Relaxed crystal structures

Na2AgP (P63/mmc), relaxed in r2SCAN:
{"group": "P6_3/mmc", "cell": {"a": 4.551, "c": 8.993}, "sites": [["Ag", "2b", 0, 0, 0.25], ["P", "2c", "1/3", "2/3", 0.25], ["Na", "4f", "1/3", "2/3", 0.5833]]}

Ag3Sn3Ge2P6 (I-43m), relaxed in r2SCAN:
{"group": "I-43m", "cell": {"a": 10.776}, "sites": [["Ag", "12e", 0.1878, 0, 0], ["Ge", "8c", 0.2215, 0.2215, 0.2215], ["Sn", "12d", 0.25, 0.5, 0], ["P", "24g", 0.1249, 0.1249, 0.654]]}
